Relaxed surfaces of SbInTe3 (R3m)

Miller indices refer to the conventional cell with roughly a = 4.3 Å, c = 32.1 Å. A slab's termination, or an adsorbate's site, needn't be the most stable one. Unless it was free, the lattice is the bulk crystal's, which may come from another functional.

A (0001) slab (1 In, 1 Sb and 3 Te atoms), relaxed in r2SCAN+rVV10 with the first atom held:
5
Lattice="4.3741 0 0 -2.1871 3.7881 0 0 0 21.8799" pbc="T T F"
Te 2.187 1.263 10.664
Te 0 0 7.151
Sb 0 2.525 8.8
In 2.187 1.263 13.375
Te 0 0 14.7

A (11-20) slab (6 In, 6 Sb and 18 Te atoms), relaxed in r2SCAN+rVV10 with the first 10 atoms held:
30
Lattice="7.5762 0 0 2.5254 10.5872 0 0 0 25.2753" pbc="T T F"
Sb 2.525 1.657 11.544
Te 5.051 3.49 11.544
In 5.051 6.228 11.544
Te 7.576 7.536 11.544
Te 2.525 10.583 11.544
Sb 6.314 1.657 13.731
Te 1.263 3.49 13.731
In 8.839 6.228 13.731
Te 3.788 7.536 13.731
Te 6.314 10.583 13.731
Te 5.09 3.264 6.852
Te 7.658 7.331 7.005
Te 9.997 10.531 7.312
Sb 2.08 1.767 7.442
In 5.574 5.725 7.753
Te 3.587 0.069 9.185
Sb 6.104 1.623 9.163
In 8.893 6.36 9.256
Te 3.91 7.463 9.273
Te 1.039 3.539 9.488
Te 4.827 3.539 15.788
In 5.105 6.36 16.019
Te 7.698 7.463 16.003
Te 7.375 0.069 16.09
Sb 2.316 1.623 16.112
In 1.786 5.725 17.523
Sb 5.868 1.767 17.834
Te 6.208 10.531 17.963
Te 3.869 7.331 18.27
Te 1.302 3.264 18.423

A (1 0 -1 10) slab (6 In, 6 Sb and 18 Te atoms), relaxed in r2SCAN+rVV10 with the first 15 atoms held:
30
Lattice="4.3741 0 0 0 16.4782 0 0 0 29.8532" pbc="T T F"
Te 0 4.177 11.893
Te 0 10.647 12.038
In 2.187 8.839 12.229
Sb 2.187 2.032 12.486
Te 0 16.476 12.948
Te 2.187 7.08 14.327
Te 2.187 13.55 14.472
In 0 11.742 14.663
Sb 0 4.935 14.92
Te 2.187 2.9 15.382
Te 0 9.983 16.761
Te 0 16.453 16.905
In 2.187 14.645 17.097
Sb 2.187 7.838 17.354
Te 0 5.803 17.815
Te 0 4.786 7.449
In 2.187 3.515 8.779
Te 2.187 0.945 9.437
Te 2.187 7.893 9.571
In 0 6.154 9.951
Sb 0 15.233 10.333
Te 2.187 13.353 10.672
Te 2.187 12.646 19.038
In 0 1.282 19.491
Te 2.187 2.965 19.456
Sb 0 10.467 19.967
Te 2.187 8.446 20.299
Te 0 15.819 21.508
Sb 2.187 13.742 21.668
Te 0 11.628 22.521

A (10-14) slab (10 In, 10 Sb and 30 Te atoms), relaxed in r2SCAN+rVV10 with the first 22 atoms held:
50
Lattice="8.7483 0 0 0 11.7303 0 0 0 31.4349" pbc="T T F"
Te 2.187 2.606 11.768
Te 6.561 2.606 11.768
In 0 6.708 14.008
In 4.374 6.708 14.008
Te 0 11.727 14.412
Te 4.374 11.727 14.412
Te 2.187 8.433 14.584
Te 6.561 8.433 14.584
Sb 2.187 2.039 14.836
Sb 6.561 2.039 14.836
Te 0 4.237 15.187
Te 4.374 4.237 15.187
In 2.187 8.339 17.427
In 6.561 8.339 17.427
Te 2.187 1.627 17.831
Te 6.561 1.627 17.831
Te 0 10.064 18.003
Te 4.374 10.064 18.003
Sb 0 3.67 18.255
Sb 4.374 3.67 18.255
Te 2.187 5.868 18.606
Te 6.561 5.868 18.606
Te 0.527 7.639 7.588
Te 5.988 4.757 7.82
Te 1.802 5.199 7.781
Te 4.488 8.183 7.76
In 8.309 3.408 8.131
Te 4.51 0.542 8.231
Te 0.241 0.82 8.24
Sb 2.416 9.976 8.225
Sb 6.422 10.232 8.289
In 6.298 5.104 10.544
In 1.999 5.125 10.637
Te 2.166 10.046 11.106
Te 8.534 6.792 11.203
Te 4.19 6.854 11.211
Te 6.551 10.084 11.15
Sb 0.053 0.457 11.31
Sb 4.42 0.44 11.356
In 0.036 10.227 20.86
In 4.339 10.227 20.862
Te 0.006 3.435 21.175
Te 4.378 3.431 21.171
Sb 2.195 5.295 21.43
Sb 6.572 5.856 21.464
Te 2.187 0.031 21.614
Te 6.562 11.718 21.658
Te 4.398 7.734 22.131
Te 8.739 7.733 22.13
In 6.565 9.376 23.893
